Relaxed structures from a DFT study of CHC adsorbed on Ni/Si-terminated NiSi(010) (axes b < a < c)

They can include metastable forms and reference structures, such as a clean host or a free molecule. Learned potentials proposed many of the starting structures, and made any amorphous part.

A slab (C2HNi40Si40), relaxed in rev-vdW-DF2 with the first 32 atoms held:
83
Lattice="11.2008 0 0 -5.6004 10.3126 0 0 0 22.5" pbc="T T F"
Ni 1.742 0.04 6
Ni 7.342 0.04 6
Si -0.473 0.931 6
Si 5.128 0.931 6
Ni 1.058 2.618 6
Ni 6.659 2.618 6
Si 3.273 3.509 6
Si 8.873 3.509 6
Ni 1.742 5.196 6
Ni 7.343 5.196 6
Si -0.473 6.087 6
Si 5.128 6.087 6
Ni 1.058 7.774 6
Ni 6.659 7.774 6
Si -2.328 8.666 6
Si 3.273 8.666 6
Si 2.328 1.647 7.682
Si 7.928 1.647 7.682
Ni -1.058 2.538 7.682
Ni 4.542 2.538 7.682
Si 0.473 4.225 7.682
Si 6.073 4.225 7.682
Ni -1.742 5.117 7.682
Ni 3.858 5.117 7.682
Si -3.273 6.803 7.682
Si 2.328 6.803 7.682
Ni -1.058 7.695 7.682
Ni 4.542 7.695 7.682
Si 0.473 9.382 7.682
Si 6.073 9.382 7.682
Ni -1.742 10.273 7.682
Ni 3.858 10.273 7.682
Ni 1.756 0.071 9.305
Si 5.149 0.963 9.331
Ni 6.644 7.773 9.344
Si -2.356 8.668 9.316
Ni 7.364 0.052 9.367
Si -0.498 0.957 9.364
Ni 1.042 2.633 9.372
Ni 6.664 2.636 9.356
Si 8.872 3.515 9.36
Si 3.279 3.55 9.367
Ni 1.737 5.193 9.387
Ni 7.328 5.2 9.382
Si -0.455 6.055 9.354
Si 5.103 6.073 9.389
Ni 1.068 7.769 9.369
Si 3.269 8.676 9.353
Ni -1.063 7.677 10.933
Si -5.112 9.422 10.922
Ni -1.719 10.283 10.935
Si 2.331 1.633 11.012
Ni 4.5 2.567 11.04
Si 6.058 4.221 11.048
Ni -1.758 5.117 11.043
Si -3.26 6.836 11.028
Ni 4.544 7.704 10.981
Si 0.424 9.398 10.992
Si 7.933 1.637 11.06
Ni -1.125 2.53 11.05
Si 0.444 4.166 11.092
Si 2.342 6.769 11.059
Ni 3.896 10.277 11.089
Ni 3.904 5.137 11.197
Ni 1.89 0.01 12.505
Ni 0.988 7.805 12.512
Ni 7.281 0.066 12.555
Si 5.152 0.902 12.647
Ni 0.966 2.452 12.594
Ni 6.631 2.648 12.578
Ni 1.689 5.214 12.6
Ni 7.281 5.304 12.573
Ni 6.69 7.928 12.598
Si -2.269 8.608 12.65
Si 3.106 8.627 12.618
Si 3.056 3.414 12.664
Si 8.739 3.533 12.678
Si -0.449 6.068 12.681
Si 10.896 0.494 12.916
Si 5.158 6.168 12.903
C 4.718 7.953 13.404
C 5.485 9.092 13.874
H 5.921 9.094 14.88

A slab (C2HNi40Si40), relaxed in rev-vdW-DF2 with the first 32 atoms held:
83
Lattice="11.2008 0 0 -5.6004 10.3126 0 0 0 22.5" pbc="T T F"
Ni 1.742 0.04 6
Ni 7.342 0.04 6
Si -0.473 0.931 6
Si 5.128 0.931 6
Ni 1.058 2.618 6
Ni 6.659 2.618 6
Si 3.273 3.509 6
Si 8.873 3.509 6
Ni 1.742 5.196 6
Ni 7.343 5.196 6
Si -0.473 6.087 6
Si 5.128 6.087 6
Ni 1.058 7.774 6
Ni 6.659 7.774 6
Si -2.328 8.666 6
Si 3.273 8.666 6
Si 2.328 1.647 7.682
Si 7.928 1.647 7.682
Ni -1.058 2.538 7.682
Ni 4.542 2.538 7.682
Si 0.473 4.225 7.682
Si 6.073 4.225 7.682
Ni -1.742 5.117 7.682
Ni 3.858 5.117 7.682
Si -3.273 6.803 7.682
Si 2.328 6.803 7.682
Ni -1.058 7.695 7.682
Ni 4.542 7.695 7.682
Si 0.473 9.382 7.682
Si 6.073 9.382 7.682
Ni -1.742 10.273 7.682
Ni 3.858 10.273 7.682
Si -0.456 0.927 9.336
Si 5.13 0.922 9.339
Ni 1.05 2.635 9.338
Ni 6.651 2.613 9.31
Si 3.248 3.529 9.335
Si 8.86 3.535 9.333
Ni 1.739 0.044 9.361
Ni 7.35 0.032 9.365
Ni 1.751 5.22 9.363
Ni 7.343 5.22 9.366
Si -0.463 6.112 9.364
Si 5.116 6.105 9.367
Ni 1.077 7.79 9.418
Ni 6.649 7.784 9.356
Si 3.295 8.648 9.387
Si -2.344 8.665 9.358
Si 2.307 1.658 11.031
Si 7.934 1.66 10.999
Ni -1.069 2.543 10.966
Ni 4.502 2.53 10.97
Si 0.466 4.216 11.023
Si 6.074 4.16 10.958
Ni -1.71 5.13 11.028
Si 0.407 9.431 11.034
Si 6.067 9.362 11.048
Ni -1.765 10.293 11.021
Ni 3.877 10.294 11.019
Ni 3.894 5.093 11.072
Si -3.301 6.82 11.074
Si 2.388 6.794 11.081
Ni 4.544 7.648 11.11
Ni -1.103 7.722 11.066
Ni 7.395 5.139 12.475
Ni 1.079 7.868 12.513
Ni 1.707 0.101 12.582
Ni 7.265 0.159 12.567
Ni 1.048 2.659 12.586
Ni 6.662 2.654 12.563
Ni 1.75 5.202 12.562
Si -0.338 6.099 12.623
Si -0.435 0.942 12.662
Si 5.119 0.974 12.7
Si 3.213 3.446 12.7
Si 8.846 3.42 12.668
Ni 6.55 7.764 12.712
Si -2.495 8.654 12.663
Si 3.18 8.838 12.716
Si 5.268 5.714 12.786
C 4.657 7.976 13.345
C 5.064 6.948 14.145
H 5.08 6.894 15.236

A slab (C2HNi40Si40), relaxed in rev-vdW-DF2 with the first 32 atoms held:
83
Lattice="11.2008 0 0 -5.6004 10.3126 0 0 0 22.5" pbc="T T F"
Ni 1.742 0.04 6
Ni 7.342 0.04 6
Si -0.473 0.931 6
Si 5.128 0.931 6
Ni 1.058 2.618 6
Ni 6.659 2.618 6
Si 3.273 3.509 6
Si 8.873 3.509 6
Ni 1.742 5.196 6
Ni 7.343 5.196 6
Si -0.473 6.087 6
Si 5.128 6.087 6
Ni 1.058 7.774 6
Ni 6.659 7.774 6
Si -2.328 8.666 6
Si 3.273 8.666 6
Si 2.328 1.647 7.682
Si 7.928 1.647 7.682
Ni -1.058 2.538 7.682
Ni 4.542 2.538 7.682
Si 0.473 4.225 7.682
Si 6.073 4.225 7.682
Ni -1.742 5.117 7.682
Ni 3.858 5.117 7.682
Si -3.273 6.803 7.682
Si 2.328 6.803 7.682
Ni -1.058 7.695 7.682
Ni 4.542 7.695 7.682
Si 0.473 9.382 7.682
Si 6.073 9.382 7.682
Ni -1.742 10.273 7.682
Ni 3.858 10.273 7.682
Ni 7.359 0.054 9.34
Si 8.845 3.506 9.339
Si -0.453 6.091 9.325
Ni 1.068 7.78 9.327
Ni 6.637 7.782 9.346
Si -2.372 8.678 9.317
Si 3.28 8.673 9.347
Ni 1.738 0.064 9.358
Si -0.461 0.941 9.361
Si 5.124 0.97 9.359
Ni 1.083 2.635 9.404
Ni 6.647 2.634 9.369
Si 3.314 3.515 9.4
Ni 1.762 5.194 9.368
Ni 7.324 5.199 9.36
Si 5.119 6.074 9.371
Ni -1.095 7.704 10.942
Si 0.444 9.384 10.931
Si 7.929 1.622 11.047
Ni -1.095 2.548 11.015
Si 0.392 4.275 11.006
Ni -1.767 5.133 10.964
Si -3.266 6.833 11.015
Si 2.334 6.801 11.027
Ni 4.541 7.686 11.032
Si 6.073 9.361 11.035
Ni -1.732 10.259 10.98
Ni 3.879 10.256 11.041
Si 2.375 1.66 11.073
Ni 4.528 2.527 11.139
Si 6.093 4.205 11.088
Ni 3.898 5.132 11.126
Ni 1.016 2.709 12.492
Ni 0.995 7.822 12.529
Ni 1.74 10.301 12.514
Ni 1.75 0.063 12.55
Si -0.364 0.934 12.624
Ni 6.657 2.561 12.619
Ni 1.586 5.322 12.566
Ni 7.404 5.267 12.583
Ni 6.759 7.849 12.609
Si 8.769 3.467 12.66
Si -0.559 6.133 12.678
Si 5.28 6.125 12.695
Si 3.182 8.579 12.673
Si 3.092 3.664 12.76
Si -2.257 8.693 12.752
Si 5.157 0.308 12.938
C 4.843 2.112 13.236
C 4.141 2.901 14.083
H 4.027 2.796 15.165

A slab (C2HNi40Si40), relaxed in rev-vdW-DF2 with the first 32 atoms held:
83
Lattice="11.2008 0 0 -5.6004 10.3126 0 0 0 22.5" pbc="T T F"
Ni 1.742 0.04 6
Ni 7.342 0.04 6
Si -0.473 0.931 6
Si 5.128 0.931 6
Ni 1.058 2.618 6
Ni 6.659 2.618 6
Si 3.273 3.509 6
Si 8.873 3.509 6
Ni 1.742 5.196 6
Ni 7.343 5.196 6
Si -0.473 6.087 6
Si 5.128 6.087 6
Ni 1.058 7.774 6
Ni 6.659 7.774 6
Si -2.328 8.666 6
Si 3.273 8.666 6
Si 2.328 1.647 7.682
Si 7.928 1.647 7.682
Ni -1.058 2.538 7.682
Ni 4.542 2.538 7.682
Si 0.473 4.225 7.682
Si 6.073 4.225 7.682
Ni -1.742 5.117 7.682
Ni 3.858 5.117 7.682
Si -3.273 6.803 7.682
Si 2.328 6.803 7.682
Ni -1.058 7.695 7.682
Ni 4.542 7.695 7.682
Si 0.473 9.382 7.682
Si 6.073 9.382 7.682
Ni -1.742 10.273 7.682
Ni 3.858 10.273 7.682
Ni 7.361 0.056 9.331
Si 5.14 0.952 9.343
Ni 1.051 2.623 9.342
Si 8.857 3.498 9.348
Ni 7.35 5.21 9.346
Si -0.438 6.074 9.321
Ni 1.072 7.784 9.342
Si -2.369 8.684 9.319
Si 3.272 8.679 9.349
Ni 1.719 0.052 9.374
Si -0.5 0.934 9.374
Ni 6.66 2.633 9.383
Si 3.272 3.53 9.356
Ni 1.752 5.214 9.379
Si 5.129 6.088 9.365
Ni 6.653 7.784 9.385
Ni -1.068 7.69 10.91
Si 2.346 1.658 11.022
Ni -1.095 2.527 11.04
Ni 4.524 2.574 11.03
Si 0.464 4.179 11.023
Si 6.078 4.259 11.034
Ni -1.728 5.108 10.98
Si -3.217 6.811 11.048
Ni 4.509 7.691 11.033
Si 0.465 9.395 10.96
Si 6.027 9.372 11.045
Ni -1.714 10.272 10.994
Si 7.895 1.587 11.105
Ni 3.885 5.142 11.087
Si 2.29 6.837 11.1
Ni 3.83 10.256 11.085
Ni 1.768 0.055 12.51
Ni 1.069 2.64 12.585
Ni 6.632 2.671 12.568
Ni 1.725 5.21 12.565
Ni 7.365 5.251 12.592
Si -0.386 6.005 12.586
Ni 6.746 7.838 12.567
Si -0.349 0.893 12.651
Si 5.142 0.976 12.679
Si 3.181 3.487 12.7
Si 8.779 3.491 12.658
Si 5.248 6.134 12.693
Ni 0.908 7.871 12.673
Si 3.195 8.587 12.72
Si -2.265 8.71 12.741
Ni 1.7 10.272 12.722
C 0.074 9.805 13.689
C -0.709 8.681 13.93
H -0.642 8.044 14.818

A slab (C2HNi40Si40), relaxed in rev-vdW-DF2 with the first 32 atoms held:
83
Lattice="11.2008 0 0 -5.6004 10.3126 0 0 0 22.5" pbc="T T F"
Ni 1.742 0.04 6
Ni 7.342 0.04 6
Si -0.473 0.931 6
Si 5.128 0.931 6
Ni 1.058 2.618 6
Ni 6.659 2.618 6
Si 3.273 3.509 6
Si 8.873 3.509 6
Ni 1.742 5.196 6
Ni 7.343 5.196 6
Si -0.473 6.087 6
Si 5.128 6.087 6
Ni 1.058 7.774 6
Ni 6.659 7.774 6
Si -2.328 8.666 6
Si 3.273 8.666 6
Si 2.328 1.647 7.682
Si 7.928 1.647 7.682
Ni -1.058 2.538 7.682
Ni 4.542 2.538 7.682
Si 0.473 4.225 7.682
Si 6.073 4.225 7.682
Ni -1.742 5.117 7.682
Ni 3.858 5.117 7.682
Si -3.273 6.803 7.682
Si 2.328 6.803 7.682
Ni -1.058 7.695 7.682
Ni 4.542 7.695 7.682
Si 0.473 9.382 7.682
Si 6.073 9.382 7.682
Ni -1.742 10.273 7.682
Ni 3.858 10.273 7.682
Si 5.165 0.894 9.338
Ni 1.052 2.628 9.348
Si 3.239 3.532 9.316
Si 8.852 3.497 9.333
Ni 7.332 5.212 9.344
Si -0.45 6.125 9.318
Ni 1.744 0.049 9.371
Ni 7.354 0.041 9.369
Si -0.472 0.937 9.357
Ni 6.681 2.622 9.373
Ni 1.744 5.218 9.363
Si 5.106 6.102 9.366
Ni 1.066 7.79 9.396
Ni 6.648 7.794 9.352
Si -2.322 8.678 9.367
Si 3.273 8.673 9.358
Ni 4.566 2.53 10.88
Ni -1.733 5.131 10.917
Si 2.345 1.67 11.04
Ni -1.084 2.542 11.04
Si 0.436 4.208 10.986
Si 6.028 4.245 10.997
Si -3.263 6.814 11.01
Ni 4.497 7.707 11.046
Si 6.052 9.38 11.038
Si 7.953 1.653 11.074
Ni 3.831 5.093 11.064
Si 2.314 6.754 11.107
Ni -1.084 7.699 11.07
Si 0.478 9.375 11.079
Ni -1.697 10.29 11.064
Ni 3.87 10.287 11.057
Ni 7.278 5.27 12.5
Ni 1.745 0.095 12.558
Ni 7.311 0.111 12.613
Ni 6.721 2.738 12.569
Ni 1.02 7.745 12.611
Ni 6.646 7.806 12.555
Si -0.362 0.924 12.657
Si 5.186 1.048 12.689
Si 3.391 3.361 12.671
Si 8.9 3.706 12.735
Ni 1.721 5.047 12.679
Si -0.463 6.023 12.695
Si 5.168 6.086 12.684
Si -2.447 8.659 12.669
Si 3.132 8.652 12.669
Ni 1.095 2.673 12.753
C 0.362 4.117 13.635
C -0.965 4.546 13.933
H -1.25 4.813 14.957
